Relaxed structures from a DFT study of interstitial H near the interface of amorphous SiO2 on amorphous InGaZnO4

They can include metastable forms and reference structures, such as a clean host or a free molecule. Learned potentials proposed many of the starting structures, and made any amorphous part.

A periodic cell (Ga20HIn20O150Si35Zn20, net moment 1 μB), relaxed in r2SCAN:
246
Lattice="11 0 0 0 11 0 0 0 26.3236" pbc="T T T"
Si 9.318 10.06 0.115
O 4.737 10.285 0.067
O 7.624 9.959 0.166
O 9.775 0.53 0.449
O 6.726 1.877 0.385
O 1.537 7.457 0.504
Zn 8.846 2.127 0.564
O 4.638 3.724 0.56
Zn 0.437 5.767 0.589
Ga 6.279 0.143 0.725
O 2.149 2.489 0.722
O 2.077 10.411 0.812
In 5.388 5.787 0.921
O 9.532 6.018 0.989
O 6.599 7.484 1.155
O 9.986 9.016 1.192
In 8.588 7.553 1.893
Ga 0.913 8.688 1.896
Zn 3.005 3.854 1.966
O 9.058 3.218 2.142
In 1.892 0.985 2.196
O 1.067 4.698 2.18
O 6.072 10.775 2.491
O 4.295 5.377 2.672
Zn 4.655 9.347 2.683
Ga 10.7 3.567 2.846
O 2.732 8.425 2.808
O 6.009 2.823 3.146
O 10.991 7.43 3.076
O 0.723 10.186 3.184
O 0.44 1.967 3.331
O 3.517 10.909 3.301
Zn 7.862 2.422 3.384
O 3.131 2.516 3.445
Zn 3.692 6.968 3.732
O 8.156 8.523 3.688
Ga 5.563 4.49 3.773
O 7.017 5.624 3.872
Zn 0.831 5.856 3.877
Zn 7.409 10.274 3.875
In 5.027 1.197 4.001
Ga 2.286 9.796 4.121
O 8.565 0.818 4.23
O 5.145 8.21 4.268
O 10.39 4.478 4.49
In 10.646 0.548 4.675
In 9.97 8.117 4.755
O 2.436 6.117 4.939
Zn 6.836 7.374 4.876
Ga 2.542 2.188 5.173
In 8.422 4.896 5.295
O 6.167 10.903 5.282
O 1.733 0.532 5.412
O 4.77 4.568 5.438
O 7.252 3.165 5.577
O 2.671 8.999 5.697
O 4.244 1.865 5.917
O 8.616 6.896 5.859
O 10.367 9.791 5.864
Zn 5.08 9.318 5.975
O 0.208 6.976 6.087
In 7.902 1.294 6.343
O 10.098 1.796 6.328
O 1.86 3.54 6.289
Zn 10.868 3.58 6.325
Ga 3.175 4.947 6.305
Ga 1.949 7.459 6.429
H 9.052 10.112 6.532
Ga 5.647 3.521 6.737
O 6.247 7.926 6.943
O 8.275 10.346 7.151
O 9.423 4.669 7.251
In 2.093 10.483 7.258
O 3.097 6.399 7.436
Ga 10.006 6.476 7.451
O 6.147 1.822 7.632
O 4.279 10.15 7.588
Ga 4.517 0.984 7.66
O 6.571 4.904 7.691
Zn 10.596 9.268 7.833
O 3.994 3.885 7.891
Ga 7.606 8.736 7.87
O 1.506 8.562 8.065
O 2.767 1.259 8.236
Zn 10.355 1.534 8.34
Zn 5.598 6.606 8.325
O 9.252 7.979 8.311
O 8.48 2.157 8.469
Ga 2.372 3.024 8.459
O 0.382 10.907 8.487
Ga 7.97 4.007 8.588
O 0.399 6.05 8.717
O 0.53 3.165 8.778
In 2.266 6.971 9.376
Ga 6.806 1.499 9.47
O 4.337 7.684 9.486
O 6.934 9.282 9.501
O 5.04 0.74 9.729
Ga 10.782 4.616 9.682
Zn 4.84 4.143 9.806
In 4.81 9.641 9.766
O 6.63 3.332 9.939
O 8.947 4.921 9.899
O 3.133 3.078 10.246
Zn 0.999 9.818 10.161
O 6.293 6.187 10.401
O 3.494 5.598 10.567
O 2.877 10.172 10.795
O 7.678 0.76 10.924
In 8.388 9.701 10.925
O 10.319 10.451 10.877
In 3.194 1.186 11.013
O 1.384 8.055 11.049
Ga 7.936 5.896 11.178
O 0.544 5.023 11.325
Ga 4.783 6.775 11.307
O 9.784 2.62 11.434
Zn 2.375 4.315 11.528
O 8.974 7.352 11.636
In 7.747 2.739 11.832
Ga 10.583 1.006 11.865
O 1.299 1.663 11.985
O 4.796 8.552 12.03
In 0.136 6.967 12.324
O 5.711 2.558 12.365
Zn 10.589 3.918 12.648
O 7.603 4.726 12.576
In 2.725 8.972 12.75
O 7.589 9.52 12.833
O 3.618 1.155 13.097
O 4.569 5.778 13.075
O 9.935 0.128 13.426
O 2.189 6.92 13.382
O 2.455 4.224 13.462
Zn 8.512 7.921 13.538
Ga 5.776 9.245 13.531
Si 5.126 1.588 13.563
O 5.946 0.182 13.676
Zn 7.92 0.27 13.698
O 10.233 5.576 13.652
O 10.399 8.451 13.668
O 1.373 10.202 13.748
In 5.958 4.284 13.896
Si 3.119 5.678 13.896
In 1.916 2.096 14.007
O 8.222 2.166 14.01
Si 10.837 9.939 14.137
O 10.864 2.74 14.157
O 6.653 7.792 14.393
O 4.094 9.249 14.512
O 5.121 2.591 14.802
Si 9.467 2.6 14.985
Si 9.763 5.513 15.2
O 8.66 6.705 15.431
O 9.097 4.082 15.542
O 6.365 5.347 15.545
O 3.424 5.692 15.486
Si 7.005 6.782 15.629
O 10.371 10.065 15.701
O 2.106 2.082 15.987
O 0.05 5.737 16.133
Si 4.056 9.733 16.08
O 9.713 1.587 16.217
O 5.388 10.623 16.283
O 2.746 10.574 16.482
O 7.901 10.789 16.487
Si 9.505 0.042 16.652
Si 3.596 5.154 17.012
O 6.638 7.468 17.042
Si 2.476 1.052 17.14
O 4.405 3.78 17.066
O 4.197 8.502 17.105
Si 6.516 0.215 17.253
O 6.326 1.816 17.39
O 2.098 4.979 17.627
Si 0.585 5.544 17.633
Si 4.977 2.563 17.931
Si 5.248 7.546 17.876
O 3.801 1.453 18.003
O 4.453 6.151 17.967
O 1.28 0.967 18.224
O 9.941 10.784 18.177
O 0.572 7.026 18.294
O 10.591 4.573 18.475
O 6.451 10.572 18.741
Si 10.928 0.736 19.047
O 10.072 2.091 19.277
O 5.723 8.111 19.328
O 5.377 3.122 19.407
O 2.605 8.133 19.622
Si 10.342 3.603 19.745
Si 1.159 7.405 19.735
Si 5.863 9.632 19.911
O 3.129 4.024 20.403
O 4.342 9.991 20.362
O 0.281 0.057 20.462
O 0.165 8.419 20.509
O 1.351 6.048 20.582
O 0.661 3.532 20.663
Si 4.709 3.87 20.655
O 9.117 4.143 20.684
O 5.26 5.384 20.866
Si 3.331 8.849 20.89
Si 1.786 4.583 21.078
Si 0.604 9.75 21.339
O 6.737 9.779 21.255
O 2.173 9.604 21.73
O 4.047 7.677 21.769
O 4.959 3.022 22.01
Si 5.012 6.417 22.084
Si 8.824 3.973 22.267
O 6.479 6.968 22.436
O 7.538 3.037 22.51
O 1.939 4.689 22.675
O 10.81 9.845 22.721
Si 6.742 10.366 22.785
O 6.068 0.837 22.851
O 8.9 8.041 22.856
Si 6.106 2.435 22.979
O 10.161 3.422 22.986
O 8.538 5.409 23.028
O 8.316 10.602 23.136
Si 7.854 6.883 23.236
O 4.377 5.56 23.337
Si 9.43 9.477 23.427
O 6.054 9.373 23.836
Si 2.924 5.044 23.89
O 5.777 2.886 24.503
Si 10.566 3.423 24.561
O 2.342 6.332 24.699
O 0.735 2.335 24.806
O 2.966 3.682 24.786
O 7.575 6.922 24.843
O 9.714 9.407 25.007
O 2.979 0.902 25.127
O 2.818 9.069 25.075
O 10.897 4.908 25.17
O 9.124 3.145 25.296
Si 2.241 2.353 25.426
In 8.7 5.245 25.629
In 6.159 8.447 25.631
Si 2.736 7.553 25.694
Si 3.136 10.456 25.901
Si 5.945 3.197 26.081
O 4.29 7.253 26.163
O 6.871 4.538 26.312

A periodic cell (Ga20HIn20O150Si35Zn20, charge +1), relaxed in r2SCAN:
246
Lattice="11 0 0 0 11 0 0 0 26.3236" pbc="T T T"
O 6.89 4.528 0.023
O 4.734 10.293 0.04
Si 9.314 10.062 0.099
O 7.622 9.981 0.185
O 9.807 0.526 0.413
O 6.713 1.888 0.428
Zn 8.855 2.109 0.49
O 4.63 3.759 0.544
Zn 0.456 5.782 0.522
O 1.553 7.478 0.529
Ga 6.256 0.145 0.72
O 2.115 2.488 0.651
O 2.087 10.397 0.779
In 5.429 5.798 0.933
O 9.557 6.016 0.984
O 6.672 7.463 1.148
O 9.988 9.028 1.18
Zn 3.005 3.877 1.873
In 8.646 7.554 1.927
Ga 0.898 8.738 1.889
In 1.87 1.001 2.118
O 9.113 3.158 2.088
O 1.09 4.734 2.124
O 6.002 10.8 2.489
O 4.33 5.413 2.679
Zn 4.557 9.407 2.724
Ga 10.704 3.629 2.825
O 2.643 8.481 2.883
O 10.921 7.51 3.09
O 0.684 10.296 3.101
O 6.024 2.898 3.198
Zn 7.853 2.446 3.293
O 3.159 2.539 3.309
O 3.447 10.945 3.318
O 0.546 2.083 3.39
Zn 3.664 6.992 3.662
O 8.112 8.559 3.696
Ga 5.564 4.553 3.837
Zn 0.77 5.9 3.798
In 4.971 1.26 3.939
O 7.034 5.657 3.942
Zn 7.313 10.292 3.904
O 8.471 0.85 4.192
Ga 2.17 9.909 4.18
O 5.095 8.232 4.267
O 10.327 4.616 4.372
In 10.561 0.635 4.569
In 9.912 8.201 4.789
O 2.392 6.144 4.866
Zn 6.804 7.402 4.905
Ga 2.369 2.267 4.976
In 8.491 4.931 5.335
O 6.053 10.95 5.283
O 1.682 0.569 5.383
O 4.743 4.673 5.492
O 7.234 3.261 5.705
O 10.525 9.886 5.738
O 4.1 1.96 5.765
O 2.554 9.063 5.76
O 8.586 6.962 5.907
Zn 4.983 9.328 5.955
O 1.763 3.614 6.091
O 0.146 7.1 6.143
O 10.042 1.892 6.194
Ga 1.909 7.427 6.216
Ga 3.085 4.932 6.313
In 7.916 1.342 6.361
Zn 10.873 3.526 6.742
Ga 5.63 3.627 6.781
O 6.183 7.975 6.928
Ga 4.38 0.993 7.327
O 9.411 4.825 7.349
In 1.851 10.56 7.27
H 10.622 1.1 7.356
O 2.872 6.436 7.407
O 8.102 10.57 7.435
Ga 9.93 6.708 7.51
O 5.947 1.882 7.626
Zn 9.994 9.845 7.603
O 4.226 10.185 7.562
O 6.496 4.975 7.82
O 3.898 3.943 7.889
Ga 7.451 8.917 7.862
O 10.916 0.5 8.146
O 2.732 1.257 8.197
O 9.149 8.219 8.322
O 8.367 2.283 8.393
Zn 5.679 6.706 8.419
O 1.362 8.954 8.449
Ga 2.404 3.005 8.585
Ga 7.948 4.085 8.61
O 0.623 3.438 8.687
O 0.253 6.346 8.854
In 2.222 7.084 9.336
Ga 6.631 1.52 9.378
Zn 9.633 1.275 9.51
O 4.297 7.683 9.473
Ga 10.789 4.782 9.64
O 6.794 9.084 9.591
In 4.708 9.661 9.709
Zn 4.835 4.2 9.806
O 5.046 0.681 9.949
O 6.581 3.316 9.986
O 8.948 4.843 9.999
Zn 0.997 9.647 10.237
O 3.188 3.03 10.319
O 3.448 5.611 10.547
O 6.27 6.147 10.465
O 7.858 0.716 10.558
O 10.348 10.541 10.727
In 8.381 9.549 10.847
O 2.856 10.146 10.894
In 3.3 1.143 11.137
Ga 7.92 5.844 11.235
O 1.428 7.967 11.188
O 0.543 4.95 11.329
Ga 4.744 6.744 11.329
O 9.815 2.372 11.355
Zn 2.395 4.309 11.54
O 8.977 7.312 11.636
In 7.742 2.615 11.788
Ga 10.728 0.874 12.065
O 1.379 1.628 12.061
O 4.777 8.471 12.085
O 5.76 2.392 12.397
In 0.199 6.847 12.415
Zn 10.578 3.798 12.56
O 7.635 4.596 12.574
In 2.75 8.904 12.809
O 7.598 9.489 12.766
O 4.585 5.688 13.078
O 3.656 1.076 13.23
O 2.475 4.169 13.482
O 2.214 6.845 13.464
Zn 8.524 7.894 13.521
Ga 5.784 9.166 13.544
O 9.941 10.931 13.45
Si 5.181 1.491 13.647
O 10.221 5.441 13.631
O 10.416 8.307 13.748
O 5.987 0.079 13.764
Zn 7.946 0.135 13.823
O 1.369 10.097 13.795
In 6 4.215 13.904
Si 3.157 5.609 13.94
O 8.264 2.048 13.956
In 1.986 2.114 14.083
O 10.857 2.601 14.056
Si 10.861 9.787 14.226
O 6.729 7.761 14.404
O 4.118 9.177 14.554
O 5.203 2.54 14.846
Si 9.49 2.502 14.948
Si 9.783 5.414 15.194
O 9.124 3.973 15.521
O 6.378 5.308 15.536
O 3.479 5.611 15.517
O 8.693 6.605 15.453
Si 7.047 6.726 15.645
O 10.372 9.947 15.77
O 2.082 2.047 16.06
O 0.092 5.64 16.095
Si 4.07 9.681 16.117
O 9.768 1.491 16.17
O 5.386 10.591 16.318
O 2.754 10.527 16.493
O 7.905 10.763 16.453
Si 9.513 10.975 16.677
O 6.667 7.423 17.046
O 4.414 3.713 17.108
Si 3.627 5.099 17.055
O 4.226 8.453 17.141
Si 2.477 0.988 17.187
Si 6.53 0.171 17.273
O 6.336 1.767 17.438
O 2.119 4.957 17.649
Si 0.603 5.515 17.618
Si 5.285 7.495 17.9
O 3.805 1.388 18.042
Si 4.981 2.501 17.984
O 4.499 6.095 17.992
O 0.573 7.014 18.239
O 9.906 10.763 18.213
O 1.278 0.869 18.262
O 10.593 4.563 18.456
O 6.513 10.502 18.744
Si 10.91 0.712 19.077
O 10.083 2.089 19.25
O 5.767 8.057 19.348
O 5.364 3.062 19.459
O 2.601 8.124 19.576
Si 10.337 3.6 19.732
Si 1.151 7.405 19.687
Si 5.892 9.586 19.919
O 4.361 9.954 20.321
O 3.119 4.023 20.422
O 0.226 0.062 20.51
O 1.334 6.049 20.538
O 0.163 8.426 20.459
O 9.093 4.132 20.646
O 0.648 3.541 20.662
Si 4.694 3.842 20.689
Si 3.328 8.832 20.848
O 5.271 5.348 20.879
Si 1.77 4.599 21.073
Si 0.599 9.731 21.332
O 6.741 9.758 21.272
O 4.025 7.651 21.732
O 2.178 9.601 21.684
O 4.918 3.004 22.053
Si 5.002 6.408 22.071
Si 8.795 3.972 22.229
O 6.456 6.983 22.427
O 7.511 3.037 22.48
O 1.913 4.748 22.671
O 10.837 9.776 22.736
O 8.884 8.03 22.839
Si 6.762 10.362 22.793
O 6.076 0.826 22.862
O 10.137 3.424 22.941
Si 6.098 2.425 22.987
O 8.514 5.405 22.988
O 8.344 10.603 23.115
Si 7.836 6.875 23.213
O 4.368 5.569 23.336
Si 9.432 9.454 23.415
Si 2.923 5.037 23.884
O 6.091 9.373 23.859
O 5.801 2.876 24.521
Si 10.547 3.428 24.509
O 0.712 2.332 24.741
O 2.972 3.642 24.727
O 2.367 6.284 24.778
O 7.565 6.898 24.826
O 9.68 9.376 25.002
O 2.955 0.877 25.076
O 10.88 4.91 25.131
O 2.835 9.041 25.054
O 9.105 3.156 25.251
Si 2.217 2.33 25.358
In 8.701 5.254 25.625
In 6.197 8.44 25.642
Si 2.758 7.546 25.721
Si 3.138 10.441 25.86
Si 5.947 3.205 26.092
O 4.312 7.275 26.215

A periodic cell (Ga20HIn20O150Si35Zn20, charge -1), relaxed in r2SCAN:
246
Lattice="11 0 0 0 11 0 0 0 26.3236" pbc="T T T"
O 4.734 10.326 0.029
O 7.612 10 0.139
Si 9.302 10.092 0.102
O 9.753 0.563 0.444
O 6.73 1.92 0.373
O 1.535 7.494 0.477
Zn 8.838 2.169 0.648
O 4.638 3.749 0.559
Zn 0.473 5.783 0.554
Ga 6.267 0.189 0.682
O 2.152 2.529 0.706
O 2.073 10.455 0.776
In 5.396 5.82 0.918
O 9.578 6.006 0.999
O 6.666 7.475 1.138
O 9.977 9.038 1.163
Ga 0.888 8.732 1.876
Zn 3.001 3.898 1.968
In 8.654 7.531 1.952
In 1.873 1.028 2.173
O 9.03 3.262 2.215
O 1.085 4.763 2.178
O 6.048 10.832 2.449
O 4.298 5.414 2.669
Zn 4.629 9.386 2.657
O 2.67 8.461 2.798
Ga 10.686 3.67 2.866
O 10.934 7.513 3.088
O 0.715 10.264 3.136
O 6.033 2.883 3.177
O 0.416 2.041 3.28
O 3.495 10.937 3.273
O 3.132 2.55 3.438
Zn 7.891 2.542 3.569
Zn 3.666 7.012 3.696
O 8.168 8.556 3.703
Zn 7.406 10.293 3.75
Ga 5.592 4.563 3.761
In 4.994 1.25 3.937
O 7.054 5.679 3.929
Zn 0.843 5.968 3.856
Ga 2.252 9.839 4.107
O 5.119 8.239 4.212
O 8.556 0.816 4.302
O 10.395 4.62 4.493
In 10.653 0.618 4.612
In 9.977 8.228 4.828
O 2.441 6.186 4.945
Zn 6.83 7.452 4.88
Ga 2.581 2.241 5.188
O 6.098 10.841 5.192
O 1.726 0.616 5.395
O 4.838 4.593 5.446
In 8.41 4.997 5.423
O 7.421 3.089 5.611
O 2.663 9.063 5.692
O 10.503 9.927 5.827
O 4.278 1.887 5.919
O 8.624 7.021 5.941
Zn 4.946 9.3 5.944
O 0.239 7.053 6.136
H 9.451 2.435 6.248
In 7.579 0.975 6.268
O 10.363 2.106 6.267
O 1.974 3.633 6.292
Zn 0.079 4.003 6.331
Ga 3.24 5.035 6.258
Ga 1.955 7.564 6.52
Ga 5.682 3.511 6.743
O 6.168 7.933 6.887
In 1.976 10.536 7.246
O 9.53 4.814 7.3
O 3.193 6.468 7.42
Ga 10.016 6.697 7.527
O 6.126 1.823 7.62
O 6.655 4.912 7.623
O 4.232 10.154 7.577
O 8.027 10.48 7.61
Ga 4.49 0.971 7.715
Zn 9.946 9.915 7.702
O 4.092 3.968 7.942
Ga 7.472 8.719 7.932
Zn 5.374 6.558 8.113
O 2.745 1.313 8.25
O 1.623 8.647 8.182
O 8.559 2.194 8.343
Zn 10.442 1.753 8.426
O 9.222 8.164 8.366
O 0.303 0.044 8.454
Ga 2.496 3.108 8.521
Ga 8.007 3.998 8.582
O 0.647 3.31 8.794
O 0.404 6.193 8.772
Ga 6.926 1.381 9.363
In 2.294 6.997 9.424
O 4.383 7.598 9.504
O 5.089 0.684 9.683
Ga 10.795 4.723 9.661
O 6.827 8.955 9.655
In 4.781 9.586 9.743
O 6.733 3.211 9.902
Zn 4.984 4.147 9.916
O 8.954 4.904 9.915
Zn 0.962 9.659 9.973
O 3.259 3.068 10.303
O 6.181 5.862 10.54
O 3.378 5.619 10.637
O 2.87 10.116 10.741
O 7.733 0.623 10.836
O 10.341 10.288 10.845
In 8.403 9.525 10.876
In 3.197 1.127 10.965
O 1.377 8.024 11.116
Ga 7.897 5.779 11.227
O 0.519 4.968 11.344
Ga 4.747 6.712 11.329
O 9.783 2.485 11.387
Zn 2.354 4.258 11.546
O 8.929 7.249 11.663
Ga 10.598 0.867 11.789
In 7.748 2.6 11.791
O 1.296 1.585 11.933
O 4.758 8.473 12.054
O 5.718 2.478 12.339
In 0.151 6.889 12.36
Zn 10.525 3.825 12.597
O 7.673 4.572 12.616
In 2.695 8.925 12.722
O 7.58 9.438 12.81
O 3.611 1.091 13.066
O 4.56 5.689 13.109
O 9.944 0.046 13.386
O 2.181 6.855 13.415
Si 5.119 1.514 13.536
O 2.437 4.154 13.485
Zn 8.503 7.858 13.545
Ga 5.763 9.175 13.517
O 5.94 0.108 13.647
Zn 7.925 0.176 13.637
O 10.232 5.485 13.652
O 10.394 8.377 13.683
O 1.373 10.146 13.775
In 5.974 4.201 13.879
Si 3.106 5.607 13.914
In 1.894 2.019 13.963
O 8.216 2.058 14.002
O 10.849 2.671 14.127
Si 10.831 9.872 14.13
O 6.646 7.739 14.415
O 4.085 9.199 14.512
O 5.126 2.514 14.781
Si 9.46 2.518 14.96
Si 9.751 5.423 15.189
O 8.651 6.619 15.428
O 9.08 3.995 15.531
O 6.349 5.275 15.537
O 3.398 5.648 15.509
Si 6.998 6.704 15.629
O 10.347 10.004 15.691
O 2.118 2.004 15.946
O 0.035 5.654 16.131
Si 4.056 9.679 16.073
O 9.722 1.526 16.209
O 5.374 10.592 16.275
O 2.741 10.5 16.507
O 7.893 10.742 16.498
Si 9.498 10.986 16.645
Si 3.581 5.109 17.024
Si 2.475 0.995 17.117
O 4.388 3.733 17.062
O 6.652 7.375 17.058
O 4.225 8.449 17.099
Si 6.505 0.178 17.243
O 6.319 1.78 17.392
Si 0.57 5.496 17.631
O 2.086 4.937 17.652
Si 4.964 2.518 17.925
Si 5.257 7.485 17.878
O 3.792 1.405 17.994
O 4.444 6.101 17.984
O 1.272 0.943 18.199
O 9.943 10.738 18.172
O 0.544 6.99 18.27
O 10.58 4.534 18.487
O 6.438 10.534 18.73
Si 10.93 0.701 19.029
O 10.073 2.052 19.276
O 5.728 8.068 19.327
O 5.353 3.082 19.404
O 2.581 8.094 19.595
Si 1.129 7.379 19.71
Si 10.338 3.561 19.754
Si 5.85 9.596 19.897
O 4.322 9.949 20.328
O 0.301 0.033 20.445
O 3.121 4.037 20.396
O 0.145 8.402 20.484
Si 4.698 3.848 20.648
O 1.305 6.026 20.565
O 0.657 3.503 20.678
O 9.105 4.092 20.681
O 5.285 5.348 20.86
Si 3.317 8.805 20.86
Si 1.771 4.576 21.074
O 6.714 9.765 21.243
Si 0.601 9.723 21.322
O 4.042 7.636 21.732
O 2.167 9.554 21.713
O 4.926 2.996 22.002
Si 5.026 6.396 22.066
Si 8.804 3.961 22.267
O 6.483 6.968 22.416
O 7.504 3.047 22.517
O 1.936 4.711 22.666
O 10.814 9.837 22.704
O 6.056 0.828 22.841
O 8.9 8.052 22.831
Si 6.739 10.361 22.769
Si 6.077 2.426 22.978
O 10.126 3.398 23.002
O 8.544 5.418 22.979
O 8.319 10.614 23.083
Si 7.862 6.885 23.213
O 4.387 5.551 23.321
Si 9.425 9.489 23.406
O 6.078 9.364 23.828
Si 2.925 5.068 23.88
O 5.737 2.875 24.497
Si 10.558 3.435 24.571
O 2.363 6.371 24.676
O 0.737 2.354 24.794
O 2.963 3.713 24.777
O 7.6 6.928 24.819
O 2.82 9.103 25.047
O 9.697 9.447 24.986
O 2.982 0.939 25.096
O 10.907 4.934 25.133
Si 2.241 2.382 25.415
O 9.142 3.167 25.351
In 8.707 5.27 25.65
In 6.195 8.457 25.639
Si 2.745 7.591 25.68
Si 3.135 10.492 25.873
Si 5.934 3.224 26.067
O 4.296 7.296 26.163
O 6.854 4.571 26.254

A periodic cell (Ga20HIn20O150Si35Zn20, charge -1), relaxed in r2SCAN:
246
Lattice="11 0 0 0 11 0 0 0 26.3236" pbc="T T T"
Si 9.31 10.097 0.106
O 7.621 10.005 0.157
O 9.767 0.569 0.428
O 6.737 1.93 0.414
O 1.534 7.521 0.49
Zn 8.864 2.176 0.624
O 4.637 3.772 0.559
Zn 0.466 5.806 0.557
Ga 6.277 0.192 0.719
O 2.163 2.57 0.692
O 2.153 10.501 0.791
In 5.38 5.829 0.931
O 9.572 6.059 0.977
O 6.645 7.483 1.13
O 9.975 9.048 1.178
In 8.618 7.557 1.937
Ga 0.87 8.703 1.92
Zn 2.978 3.93 1.985
O 9.02 3.346 2.143
In 1.922 1.058 2.16
O 1.063 4.795 2.186
O 6.015 10.814 2.474
O 4.268 5.446 2.683
Zn 4.597 9.4 2.714
Ga 10.674 3.682 2.843
O 2.652 8.482 2.842
O 10.899 7.501 3.114
O 0.695 10.252 3.12
O 0.38 2.03 3.172
O 5.946 2.911 3.167
O 3.491 10.959 3.341
O 3.081 2.566 3.436
Zn 7.816 2.615 3.43
Zn 3.626 7.024 3.746
O 8.097 8.562 3.681
Ga 5.54 4.584 3.8
Zn 7.4 10.331 3.81
O 7.01 5.694 3.93
Zn 0.786 5.949 3.914
In 5.019 1.249 4.016
O 8.49 0.932 4.14
Ga 2.217 9.885 4.146
O 5.079 8.263 4.283
In 10.565 0.613 4.455
O 10.396 4.551 4.522
In 9.902 8.264 4.807
Zn 6.799 7.45 4.905
O 2.388 6.194 4.975
Ga 2.499 2.224 5.167
O 6.202 10.928 5.279
O 1.619 0.598 5.368
In 8.44 4.992 5.374
O 4.756 4.611 5.472
O 7.319 3.212 5.574
O 2.54 9.105 5.743
O 10.071 10.047 5.757
O 4.172 1.839 5.907
O 8.591 7.002 5.921
Zn 5.02 9.369 5.963
O 0.161 7.178 6.143
O 10.141 1.931 6.166
In 7.864 1.227 6.273
O 1.869 3.586 6.297
Ga 3.144 5.012 6.31
Zn 10.902 3.748 6.452
Ga 1.886 7.583 6.516
Ga 5.676 3.587 6.754
H 10.565 1.393 6.889
O 6.207 7.993 6.935
O 9.484 4.855 7.332
In 1.929 10.612 7.287
O 6.128 1.902 7.548
O 2.956 6.433 7.466
Ga 9.935 6.771 7.503
O 4.231 10.167 7.556
Ga 4.524 0.987 7.657
O 6.628 4.958 7.695
Zn 9.883 10.069 7.712
O 7.874 10.742 7.816
O 4.022 3.962 7.921
Ga 7.437 8.917 7.933
O 0.131 0.4 8.195
O 2.777 1.288 8.295
O 9.182 8.315 8.301
O 1.577 8.772 8.275
O 8.578 2.252 8.384
Zn 5.698 6.619 8.363
Ga 2.442 3.074 8.504
Ga 7.992 4.022 8.596
O 0.602 3.366 8.775
O 0.299 6.364 8.819
Ga 6.993 1.284 9.232
Zn 10.299 1.824 9.222
In 2.315 6.978 9.421
O 4.39 7.59 9.491
O 5.138 0.671 9.636
Ga 10.801 4.826 9.611
O 6.815 8.926 9.68
In 4.77 9.587 9.69
O 6.702 3.178 9.879
Zn 4.95 4.082 9.852
O 8.973 4.842 9.967
Zn 1.033 9.552 10.037
O 3.236 3.038 10.287
O 6.265 5.95 10.485
O 3.451 5.577 10.62
O 10.42 10.319 10.73
O 7.778 0.595 10.791
In 8.452 9.498 10.836
O 2.915 10.097 10.778
In 3.289 1.107 10.963
O 9.874 2.338 11.229
Ga 7.945 5.778 11.24
O 1.457 7.96 11.168
O 0.56 4.942 11.307
Ga 4.789 6.687 11.33
Zn 2.397 4.246 11.54
In 7.76 2.558 11.69
O 9.008 7.228 11.659
Ga 10.724 0.768 11.869
O 1.374 1.554 11.952
O 4.794 8.422 12.08
O 5.754 2.422 12.345
In 0.216 6.828 12.391
Zn 10.571 3.752 12.494
O 7.707 4.511 12.571
In 2.762 8.886 12.755
O 7.625 9.394 12.772
O 3.661 1.038 13.085
O 4.62 5.642 13.103
O 2.237 6.81 13.441
O 9.986 10.937 13.376
Si 5.169 1.461 13.55
O 2.492 4.122 13.482
Zn 8.553 7.834 13.533
Ga 5.813 9.128 13.517
Zn 7.96 0.138 13.571
O 10.272 5.398 13.62
O 5.99 0.055 13.655
O 10.449 8.296 13.725
O 1.41 10.088 13.792
O 8.279 2.014 13.904
In 6.032 4.141 13.866
Si 3.172 5.568 13.921
In 1.974 2.017 13.974
O 10.879 2.597 14.021
Si 10.881 9.79 14.166
O 6.717 7.711 14.421
O 4.138 9.165 14.531
O 5.182 2.464 14.793
Si 9.506 2.464 14.889
Si 9.799 5.358 15.162
O 8.705 6.553 15.417
O 9.129 3.926 15.489
O 6.398 5.232 15.516
O 3.461 5.609 15.514
Si 7.055 6.657 15.624
O 10.376 9.942 15.712
O 2.126 1.976 15.962
O 9.778 1.474 16.134
O 0.085 5.589 16.102
Si 4.103 9.661 16.085
O 5.402 10.6 16.278
O 2.778 10.472 16.513
O 7.922 10.734 16.488
Si 9.527 10.958 16.634
Si 3.626 5.088 17.036
Si 2.503 0.965 17.13
O 4.424 3.708 17.079
O 6.707 7.322 17.056
O 4.295 8.436 17.111
Si 6.541 0.169 17.245
O 6.354 1.768 17.417
Si 0.604 5.479 17.614
O 2.124 4.929 17.654
Si 4.993 2.494 17.949
Si 5.319 7.458 17.883
O 3.821 1.381 18
O 4.489 6.082 17.99
O 1.305 0.905 18.216
O 0.566 6.985 18.227
O 9.96 10.742 18.166
O 10.606 4.535 18.479
O 6.485 10.508 18.722
Si 10.947 0.696 19.032
O 10.104 2.058 19.256
O 5.79 8.044 19.33
O 5.366 3.054 19.432
O 2.596 8.099 19.554
Si 10.356 3.565 19.749
Si 1.147 7.38 19.67
Si 5.889 9.579 19.892
O 4.353 9.933 20.292
O 3.135 4.022 20.414
O 0.283 0.032 20.457
O 1.33 6.026 20.521
O 0.163 8.4 20.451
O 0.669 3.512 20.68
Si 4.711 3.833 20.67
O 9.115 4.09 20.669
Si 3.333 8.804 20.822
O 5.299 5.335 20.863
Si 1.784 4.586 21.07
O 6.739 9.773 21.241
Si 0.612 9.711 21.31
O 4.048 7.632 21.695
O 2.186 9.559 21.674
O 4.939 2.995 22.032
Si 5.035 6.401 22.053
Si 8.814 3.97 22.258
O 6.49 6.98 22.394
O 7.521 3.046 22.513
O 1.935 4.761 22.66
O 10.843 9.796 22.706
O 8.908 8.048 22.836
Si 6.771 10.365 22.768
O 6.084 0.829 22.856
Si 6.101 2.428 22.998
O 10.145 3.423 22.989
O 8.541 5.424 22.965
O 8.354 10.616 23.073
Si 7.859 6.89 23.21
O 4.391 5.58 23.319
Si 9.445 9.48 23.409
O 6.115 9.354 23.815
Si 2.926 5.106 23.877
O 5.774 2.878 24.518
Si 10.567 3.455 24.561
O 2.362 6.405 24.679
O 0.75 2.378 24.783
O 2.973 3.745 24.761
O 7.583 6.923 24.813
O 9.704 9.443 24.992
O 3.003 0.974 25.081
O 10.908 4.95 25.137
O 2.826 9.133 25.05
O 9.144 3.178 25.326
Si 2.256 2.414 25.404
In 6.186 8.476 25.64
In 8.703 5.276 25.652
Si 2.742 7.624 25.689
Si 3.172 10.528 25.86
Si 5.946 3.234 26.092
O 4.289 7.318 26.174
O 6.864 4.58 26.29
O 4.78 10.35 26.297
